Relaxed crystal structures

Ag7Zn(P2O7)4 (C2), relaxed in r2SCAN:
{"group": "C2", "cell": {"a": 9.161, "b": 17.528, "c": 7.207, "beta": 110.12}, "sites": [["Ag", "2a", 0, 0, 0], ["Ag", "2a", 0, 0.1988, 0], ["Ag", "2a", 0, 0.6952, 0], ["Ag", "4c", 0.2367, 0.447, 0.4786], ["Ag", "4c", 0.239, 0.2521, 0.4861], ["Zn", "2a", 0, 0.5072, 0], ["P", "4c", 0.1004, 0.8468, 0.7996], ["P", "4c", 0.1159, 0.353, 0.8064], ["P", "4c", 0.137, 0.0908, 0.6975], ["P", "4c", 0.1397, 0.6043, 0.6983], ["O", "2b", 0, 0.0647, 0.5], ["O", "2b", 0, 0.6224, 0.5], ["O", "4c", 0.0017, 0.7755, 0.7768], ["O", "4c", 0.0115, 0.9206, 0.7854], ["O", "4c", 0.0159, 0.2831, 0.795], ["O", "4c", 0.0427, 0.4279, 0.8267], ["O", "4c", 0.0633, 0.0966, 0.8598], ["O", "4c", 0.0687, 0.5972, 0.8629], ["O", "4c", 0.1698, 0.3528, 0.6252], ["O", "4c", 0.1842, 0.8483, 0.6465], ["O", "4c", 0.2044, 0.1668, 0.6745], ["O", "4c", 0.2207, 0.5313, 0.6807], ["O", "4c", 0.2275, 0.8401, 0.0123], ["O", "4c", 0.2423, 0.6748, 0.7326], ["O", "4c", 0.2463, 0.5249, 0.2556]]}

Ag7In(P2O7)4 (C2), relaxed in r2SCAN:
{"group": "C2", "cell": {"a": 9.158, "b": 17.698, "c": 7.274, "beta": 111.33}, "sites": [["Ag", "2a", 0, 0, 0], ["Ag", "2a", 0, 0.1984, 0], ["Ag", "2a", 0, 0.7042, 0], ["Ag", "4c", 0.2378, 0.2535, 0.4864], ["Ag", "4c", 0.246, 0.4483, 0.489], ["In", "2a", 0, 0.5112, 0], ["P", "4c", 0.099, 0.8488, 0.7905], ["P", "4c", 0.1196, 0.3512, 0.808], ["P", "4c", 0.137, 0.0917, 0.6989], ["P", "4c", 0.1436, 0.6058, 0.6978], ["O", "2b", 0, 0.0625, 0.5], ["O", "2b", 0, 0.6224, 0.5], ["O", "4c", 0.0016, 0.7792, 0.2435], ["O", "4c", 0.0144, 0.9234, 0.7803], ["O", "4c", 0.017, 0.2833, 0.7985], ["O", "4c", 0.047, 0.4265, 0.8279], ["O", "4c", 0.0645, 0.0963, 0.8588], ["O", "4c", 0.075, 0.6009, 0.862], ["O", "4c", 0.1691, 0.3521, 0.6276], ["O", "4c", 0.1907, 0.8513, 0.6491], ["O", "4c", 0.2001, 0.1671, 0.6706], ["O", "4c", 0.2218, 0.8396, 0.0099], ["O", "4c", 0.2227, 0.5325, 0.6846], ["O", "4c", 0.2398, 0.5276, 0.2505], ["O", "4c", 0.2461, 0.6755, 0.7295]]}

KAg7(P2O7)4 (C2), relaxed in r2SCAN:
{"group": "C2", "cell": {"a": 9.238, "b": 17.88, "c": 7.218, "beta": 109.42}, "sites": [["K", "2a", 0, 0, 0], ["Ag", "2a", 0, 0.2076, 0], ["Ag", "2a", 0, 0.5056, 0], ["Ag", "2a", 0, 0.697, 0], ["Ag", "4c", 0.2488, 0.4503, 0.4795], ["Ag", "4c", 0.2493, 0.7561, 0.5077], ["P", "4c", 0.1052, 0.8495, 0.7917], ["P", "4c", 0.133, 0.3567, 0.8118], ["P", "4c", 0.1397, 0.1154, 0.6964], ["P", "4c", 0.1421, 0.6036, 0.6935], ["O", "2b", 0, 0.1318, 0.5], ["O", "2b", 0, 0.6169, 0.5], ["O", "4c", 0.0038, 0.9124, 0.2776], ["O", "4c", 0.0304, 0.4231, 0.8056], ["O", "4c", 0.034, 0.7731, 0.7902], ["O", "4c", 0.0632, 0.2805, 0.8259], ["O", "4c", 0.0757, 0.6006, 0.8648], ["O", "4c", 0.078, 0.122, 0.8685], ["O", "4c", 0.1755, 0.3535, 0.622], ["O", "4c", 0.1998, 0.0365, 0.7032], ["O", "4c", 0.2082, 0.8692, 0.0163], ["O", "4c", 0.2212, 0.5306, 0.6845], ["O", "4c", 0.2222, 0.8475, 0.6779], ["O", "4c", 0.2421, 0.6753, 0.2983], ["O", "4c", 0.2433, 0.6721, 0.7136]]}

CaAg7(P2O7)4 (C2), relaxed in r2SCAN:
{"group": "C2", "cell": {"a": 9.203, "b": 17.839, "c": 7.258, "beta": 110.09}, "sites": [["Ag", "2a", 0, 0, 0], ["Ag", "2a", 0, 0.1952, 0], ["Ag", "2a", 0, 0.7022, 0], ["Ag", "4c", 0.2362, 0.2537, 0.4889], ["Ag", "4c", 0.238, 0.4482, 0.4868], ["Ca", "2a", 0, 0.5089, 0], ["P", "4c", 0.1052, 0.8501, 0.7989], ["P", "4c", 0.1136, 0.3481, 0.8003], ["P", "4c", 0.1371, 0.0921, 0.6961], ["P", "4c", 0.1396, 0.6111, 0.692], ["O", "2b", 0, 0.0681, 0.5], ["O", "2b", 0, 0.6342, 0.5], ["O", "4c", 0.0115, 0.7788, 0.7812], ["O", "4c", 0.0135, 0.9218, 0.7859], ["O", "4c", 0.0236, 0.418, 0.7992], ["O", "4c", 0.0279, 0.2753, 0.7952], ["O", "4c", 0.0655, 0.0953, 0.8601], ["O", "4c", 0.075, 0.6103, 0.8602], ["O", "4c", 0.1782, 0.3493, 0.6291], ["O", "4c", 0.1838, 0.8508, 0.6418], ["O", "4c", 0.2013, 0.534, 0.6745], ["O", "4c", 0.2064, 0.1665, 0.6768], ["O", "4c", 0.2359, 0.8481, 0.0077], ["O", "4c", 0.2449, 0.1748, 0.2804], ["O", "4c", 0.2484, 0.5268, 0.2636]]}

Ag7Zn(P2O7)4 (C2), relaxed in HSE06:
{"group": "C2", "cell": {"a": 9.339, "b": 17.426, "c": 7.207, "beta": 109.05}, "sites": [["Ag", "2a", 0, 0, 0], ["Ag", "2a", 0, 0.1963, 0], ["Ag", "2a", 0, 0.6934, 0], ["Ag", "4c", 0.2372, 0.4449, 0.4798], ["Ag", "4c", 0.2387, 0.2514, 0.4838], ["Zn", "2a", 0, 0.505, 0], ["P", "4c", 0.1055, 0.8458, 0.8054], ["P", "4c", 0.1163, 0.3508, 0.8079], ["P", "4c", 0.1344, 0.0904, 0.6925], ["P", "4c", 0.1361, 0.6028, 0.6943], ["O", "2b", 0, 0.065, 0.5], ["O", "2b", 0, 0.6211, 0.5], ["O", "4c", 0.0094, 0.7746, 0.7864], ["O", "4c", 0.0185, 0.9196, 0.7936], ["O", "4c", 0.0199, 0.2804, 0.7999], ["O", "4c", 0.0416, 0.4254, 0.8257], ["O", "4c", 0.0635, 0.096, 0.8572], ["O", "4c", 0.0664, 0.5961, 0.8603], ["O", "4c", 0.1713, 0.3506, 0.6276], ["O", "4c", 0.1855, 0.847, 0.6488], ["O", "4c", 0.2002, 0.1664, 0.6673], ["O", "4c", 0.2139, 0.5294, 0.6746], ["O", "4c", 0.2325, 0.8401, 0.0123], ["O", "4c", 0.2378, 0.6728, 0.7269], ["O", "4c", 0.2478, 0.0244, 0.7346]]}

Ag7Mg(P2O7)4 (C2), relaxed in r2SCAN:
{"group": "C2", "cell": {"a": 9.159, "b": 17.52, "c": 7.207, "beta": 110.4}, "sites": [["Ag", "2a", 0, 0, 0], ["Ag", "2a", 0, 0.1994, 0], ["Ag", "2a", 0, 0.6957, 0], ["Ag", "4c", 0.2352, 0.4474, 0.4758], ["Ag", "4c", 0.2369, 0.2527, 0.4847], ["Mg", "2a", 0, 0.5095, 0], ["P", "4c", 0.0991, 0.8463, 0.7993], ["P", "4c", 0.1182, 0.3532, 0.8072], ["P", "4c", 0.1367, 0.0902, 0.6976], ["P", "4c", 0.1397, 0.6062, 0.6971], ["O", "2b", 0, 0.0621, 0.5], ["O", "2b", 0, 0.6271, 0.5], ["O", "4c", 0.0012, 0.7753, 0.2275], ["O", "4c", 0.0114, 0.9206, 0.7855], ["O", "4c", 0.0164, 0.2838, 0.7943], ["O", "4c", 0.0504, 0.4283, 0.8352], ["O", "4c", 0.0627, 0.0964, 0.8591], ["O", "4c", 0.0693, 0.598, 0.8609], ["O", "4c", 0.1694, 0.3534, 0.6238], ["O", "4c", 0.1854, 0.8486, 0.6492], ["O", "4c", 0.2018, 0.1664, 0.6712], ["O", "4c", 0.2184, 0.5331, 0.6744], ["O", "4c", 0.2232, 0.8373, 0.0145], ["O", "4c", 0.2433, 0.5254, 0.2507], ["O", "4c", 0.2447, 0.6761, 0.7348]]}

Ag7Cu(P2O7)4 (C2), relaxed in r2SCAN:
{"group": "C2", "cell": {"a": 9.176, "b": 17.505, "c": 7.197, "beta": 109.25}, "sites": [["Ag", "2a", 0, 0, 0], ["Ag", "2a", 0, 0.1981, 0], ["Ag", "2a", 0, 0.6916, 0], ["Ag", "4c", 0.242, 0.4454, 0.4835], ["Ag", "4c", 0.2432, 0.2505, 0.4879], ["Cu", "2a", 0, 0.5031, 0], ["P", "4c", 0.1019, 0.8453, 0.8025], ["P", "4c", 0.1148, 0.3521, 0.8083], ["P", "4c", 0.1372, 0.0924, 0.6969], ["P", "4c", 0.1388, 0.5987, 0.6999], ["O", "2b", 0, 0.0722, 0.5], ["O", "2b", 0, 0.6092, 0.5], ["O", "4c", 0.0032, 0.7744, 0.7827], ["O", "4c", 0.013, 0.2829, 0.7958], ["O", "4c", 0.0139, 0.9192, 0.7896], ["O", "4c", 0.0412, 0.4276, 0.8274], ["O", "4c", 0.0641, 0.0974, 0.8612], ["O", "4c", 0.0659, 0.5911, 0.865], ["O", "4c", 0.1701, 0.3519, 0.6274], ["O", "4c", 0.1831, 0.8465, 0.6452], ["O", "4c", 0.2111, 0.168, 0.683], ["O", "4c", 0.2297, 0.5279, 0.6907], ["O", "4c", 0.2324, 0.6717, 0.7288], ["O", "4c", 0.2319, 0.8388, 0.0105], ["O", "4c", 0.2458, 0.0243, 0.7332]]}

TlAg7(P2O7)4 (P1), relaxed in r2SCAN:
{"group": "P1", "cell": {"a": 7.282, "b": 10.019, "c": 9.194, "alpha": 117.02, "beta": 69.16, "gamma": 99.74}, "sites": [["Tl", "1a", -0.0033, 0.3153, 0.159], ["Ag", "1a", 0.4955, 0.8095, 0.6616], ["Ag", "1a", -0.0136, 0.7042, 0.3622], ["Ag", "1a", 0.5016, 0.1941, 0.3477], ["Ag", "1a", 0.0058, 0.3005, 0.6438], ["Ag", "1a", 0.5105, 0.8047, 0.1389], ["Ag", "1a", 0.006, 0.6924, 0.8388], ["Ag", "1a", 0.5, 0.1982, 0.8473], ["P", "1a", 0.1955, -0.0088, 0.1053], ["P", "1a", 0.6975, 0.5135, 0.1107], ["P", "1a", 0.8071, 0.0102, 0.8936], ["P", "1a", 0.3034, 0.5094, 0.3945], ["P", "1a", 0.2046, 0.0113, 0.6118], ["P", "1a", 0.6989, 0.4856, 0.6067], ["P", "1a", 0.7946, -0.007, 0.3879], ["P", "1a", 0.3005, 0.4852, 0.8803], ["O", "1a", 0.0103, 0.043, 0.7735], ["O", "1a", 0.494, 0.5407, 0.2609], ["O", "1a", 0.3624, -0.0057, 0.1723], ["O", "1a", 0.8574, 0.5123, 0.1852], ["O", "1a", 0.6457, 0.0077, 0.8224], ["O", "1a", 0.1308, 0.5095, 0.3315], ["O", "1a", 0.191, 0.14, 0.0994], ["O", "1a", 0.7263, 0.6508, 0.0754], ["O", "1a", 0.7676, 0.8566, 0.4241], ["O", "1a", 0.3102, 0.3579, 0.3892], ["O", "1a", 0.7838, 0.1481, 0.0672], ["O", "1a", 0.2839, 0.6415, 0.5659], ["O", "1a", 0.1925, 0.8634, 0.4635], ["O", "1a", 0.6978, 0.3653, 0.9597], ["O", "1a", -0.0023, -0.0331, 0.2366], ["O", "1a", 0.4997, 0.4349, 0.7199], ["O", "1a", 0.3734, 0.0078, 0.6734], ["O", "1a", 0.8601, 0.4909, 0.6818], ["O", "1a", 0.6346, -0.0037, 0.3153], ["O", "1a", 0.1402, 0.4912, 0.8105], ["O", "1a", 0.2244, 0.148, 0.5757], ["O", "1a", 0.6811, 0.6349, 0.6134], ["O", "1a", 0.811, 0.8639, 0.9012], ["O", "1a", 0.2579, 0.3549, 0.9335], ["O", "1a", 0.7998, 0.1416, 0.5386], ["O", "1a", 0.3214, 0.6347, 0.0218], ["O", "1a", 0.2139, 0.8568, 0.9343], ["O", "1a", 0.7362, 0.3556, 0.4259]]}

LiAg7(P2O7)4 (C2), relaxed in r2SCAN:
{"group": "C2", "cell": {"a": 9.201, "b": 17.497, "c": 7.198, "beta": 109.25}, "sites": [["Li", "2a", 0, 0, 0], ["Ag", "2a", 0, 0.1893, 0], ["Ag", "2a", 0, 0.4959, 0], ["Ag", "2a", 0, 0.6944, 0], ["Ag", "4c", 0.2241, 0.9438, 0.4688], ["Ag", "4c", 0.2342, 0.7493, 0.4856], ["P", "4c", 0.1051, 0.3419, 0.8088], ["P", "4c", 0.1116, 0.8489, 0.802], ["P", "4c", 0.1352, 0.1059, 0.694], ["P", "4c", 0.1361, 0.5873, 0.6963], ["O", "2b", 0, 0.1305, 0.5], ["O", "2b", 0, 0.5645, 0.5], ["O", "4c", 0.0094, 0.4135, 0.7925], ["O", "4c", 0.0096, 0.2686, 0.793], ["O", "4c", 0.0192, 0.7762, 0.7915], ["O", "4c", 0.0344, 0.9219, 0.8187], ["O", "4c", 0.0615, 0.5927, 0.8597], ["O", "4c", 0.0642, 0.0992, 0.8601], ["O", "4c", 0.1707, 0.8486, 0.6225], ["O", "4c", 0.181, 0.3431, 0.6475], ["O", "4c", 0.2032, 0.0298, 0.671], ["O", "4c", 0.2077, 0.6629, 0.6783], ["O", "4c", 0.2329, 0.3377, 0.0159], ["O", "4c", 0.2466, 0.52, 0.7405], ["O", "4c", 0.2476, 0.1723, 0.731]]}

NaAg7(P2O7)4 (C2), relaxed in r2SCAN:
{"group": "C2", "cell": {"a": 9.184, "b": 17.757, "c": 7.227, "beta": 109.11}, "sites": [["Na", "2a", 0, 0, 0], ["Ag", "2a", 0, 0.1919, 0], ["Ag", "2a", 0, 0.4926, 0], ["Ag", "2a", 0, 0.6875, 0], ["Ag", "4c", 0.2269, 0.9406, 0.4805], ["Ag", "4c", 0.2345, 0.7462, 0.4882], ["P", "4c", 0.1081, 0.8416, 0.7979], ["P", "4c", 0.1099, 0.3414, 0.8074], ["P", "4c", 0.1351, 0.1058, 0.6923], ["P", "4c", 0.1385, 0.5848, 0.6949], ["O", "2b", 0, 0.131, 0.5], ["O", "2b", 0, 0.5656, 0.5], ["O", "4c", 0.0124, 0.4113, 0.7929], ["O", "4c", 0.0159, 0.9107, 0.7924], ["O", "4c", 0.0186, 0.2681, 0.7982], ["O", "4c", 0.0268, 0.767, 0.7924], ["O", "4c", 0.0668, 0.1047, 0.8606], ["O", "4c", 0.0666, 0.5882, 0.8613], ["O", "4c", 0.179, 0.3408, 0.6401], ["O", "4c", 0.1792, 0.8422, 0.6293], ["O", "4c", 0.1935, 0.0279, 0.6749], ["O", "4c", 0.2127, 0.6592, 0.6812], ["O", "4c", 0.2444, 0.3419, 0.0079], ["O", "4c", 0.2464, 0.5177, 0.7293], ["O", "4c", 0.2461, 0.6682, 0.2776]]}
